Relaxed surfaces of Ce3P4O16 (P-1)

Miller indices refer to the conventional cell with roughly a = 6.7 Å, b = 13.8 Å, c = 6.4 Å, alpha = 90.0°, beta = 103.5°, gamma = 90.0°. A slab's termination, or an adsorbate's site, needn't be the most stable one. Unless it was free, the lattice is the bulk crystal's, which may come from another functional.

A (010) slab (6 Ce, 32 O and 8 P atoms), relaxed in r2SCAN+U with the first 24 atoms held:
46
Lattice="6.3832 0 0 -1.5031 6.4788 0 0 0 29.2168" pbc="T T F"
O -0.006 1.471 9.815
O 4.885 4.903 9.836
O 4.383 0.165 10.552
O 2.233 3.979 10.742
P 5.412 1.208 11.01
O 4.744 2.525 11.373
O 0.528 5.434 11.889
P 1.59 4.346 12.096
O 6.172 0.587 12.209
Ce 4.911 4.52 12.408
O 0.733 3.178 12.633
O 2.746 4.714 13.024
O 2.738 1.379 13.693
O 4.752 2.916 14.084
Ce 0.573 1.574 14.309
O -0.687 5.507 14.507
P 3.894 1.747 14.62
O 4.957 0.659 14.828
O 0.741 3.569 15.343
P 0.073 4.886 15.706
O 3.252 2.114 15.975
O 1.101 5.928 16.164
O 0.599 1.191 16.88
O -0.893 4.623 16.902
O 4.734 2.352 6.228
O 2.199 1.563 6.55
P 3.526 2.064 7.142
Ce 0.12 1.643 7.638
O 4.737 5.764 7.582
O 3.147 3.313 7.962
O 4.201 0.988 8.055
O 0.067 3.858 8.087
P -0.638 5.134 8.595
O 0.479 6.156 8.787
Ce 2.608 5.237 8.957
Ce 2.877 0.856 17.759
O 3.502 6.417 17.93
P 6.123 0.96 18.121
O 5.419 2.236 18.631
O 1.285 5.103 18.66
O 2.338 2.778 18.757
O 0.748 0.329 19.134
Ce -1.018 4.45 19.079
P 1.96 4.029 19.574
O 3.286 4.53 20.165
O 0.752 3.743 20.489
